Relaxed structures: In0.3125Ga0.6875As0.3125Sb0.6875/Al0.75Ga0.25Sb on GaSb(001)

Each layer is strained to the substrate's lattice, and an alloy is one quasirandom cell.

A superlattice of the two layers (Al19As6Ga22In7Sb42), relaxed in r2SCAN:
96
Lattice="8.6394 0 0 0 8.6394 0 0 0 36.8543" pbc="T T T"
Ga 0.017 4.329 0.626
Ga 4.311 4.32 0.619
Ga 4.378 8.611 0.797
In 8.583 8.62 0.783
Sb 6.478 4.391 2.096
Sb 2.169 4.304 2.167
As 6.386 8.535 2.25
Sb 2.249 0.017 2.392
In 6.463 2.101 3.701
Ga 6.446 6.509 3.675
Ga 2.181 2.25 3.842
Ga 2.184 6.397 3.766
Sb 8.616 6.389 5.199
Sb 4.337 6.382 5.279
Sb 0.045 2.266 5.378
Sb 4.282 2.277 5.412
Ga 8.559 4.399 6.944
In 0.043 8.58 6.883
In 4.272 8.608 6.94
Ga 4.417 4.375 6.988
As 6.495 4.444 8.368
Sb 2.161 4.358 8.454
Sb 6.501 8.532 8.56
Sb 2.13 8.625 8.686
In 6.554 2.315 9.929
Ga 6.479 6.337 10.002
Ga 2.078 2.23 10.055
Ga 2.171 6.424 10.105
As 8.628 6.346 11.351
As 4.339 6.428 11.42
Sb 4.267 2.176 11.536
As 0.057 2.28 11.464
Ga 0.034 4.358 12.815
In 8.574 8.59 12.81
Ga 4.299 4.444 12.901
Ga 4.391 8.482 12.885
Sb 6.504 4.413 14.312
As 6.401 8.507 14.328
Sb 2.146 4.368 14.417
Sb 2.237 8.596 14.428
In 6.452 2.054 15.809
Ga 6.473 6.553 15.849
Ga 2.186 2.169 15.895
Ga 2.143 6.479 15.985
Sb 4.34 6.481 17.443
Sb 8.596 6.513 17.447
Sb 0.067 2.135 17.458
Sb 4.253 2.161 17.51
Al 0.013 0.002 19.023
Ga 4.327 4.338 18.996
Al 8.626 4.326 18.964
Al 4.301 8.624 19.016
Sb 6.473 0.009 20.545
Sb 2.158 4.339 20.52
Sb 6.475 4.315 20.534
Sb 2.161 8.621 20.579
Al 2.164 2.175 22.076
Al 6.469 2.164 22.093
Al 2.159 6.465 22.116
Al 6.474 6.48 22.082
Sb 0.001 2.166 23.621
Sb 4.313 2.166 23.643
Sb 8.626 6.476 23.638
Sb 4.327 6.476 23.65
Ga 4.321 0.004 25.176
Al 8.636 0.008 25.171
Ga 4.323 4.318 25.182
Al 8.634 4.315 25.177
Sb 2.165 0.001 26.71
Sb 6.472 0.01 26.721
Sb 2.164 4.323 26.709
Sb 6.472 4.315 26.721
Al 2.162 2.164 28.251
Ga 6.471 2.167 28.257
Al 2.163 6.48 28.257
Al 6.475 6.479 28.264
Sb 4.324 2.163 29.795
Sb 8.631 2.167 29.792
Sb 0.002 6.474 29.81
Sb 4.317 6.478 29.807
Al 4.329 0.005 31.345
Al 8.633 0.007 31.339
Ga 4.318 4.316 31.326
Al 0.004 4.313 31.365
Sb 2.161 0.014 32.876
Sb 6.481 -0.001 32.897
Sb 2.192 4.303 32.899
Sb 6.451 4.318 32.881
Al 6.456 2.163 34.436
Al 2.186 6.493 34.413
Al 6.459 6.473 34.436
Al 2.19 2.142 34.465
Sb 8.629 2.204 35.946
Sb 0.015 6.427 35.916
Sb 4.339 2.105 36.043
Sb 4.311 6.513 36.008
